Relaxed crystal structures

NpSi (Pnma), relaxed in r2SCAN:
{"group": "Pnma", "cell": {"a": 8.048, "b": 3.882, "c": 5.787}, "sites": [["Np", "4c", 0.1772, 0.25, 0.1073], ["Si", "4c", 0.0334, 0.25, 0.6189]]}

Np3Si4 (Cmmm), relaxed in r2SCAN:
{"group": "Cmmm", "cell": {"a": 4.418, "b": 17.15, "c": 3.808}, "sites": [["Np", "2a", 0, 0, 0], ["Np", "4j", 0, 0.1815, 0.5], ["Si", "4i", 0, 0.3459, 0], ["Si", "4j", 0, 0.4316, 0.5]]}
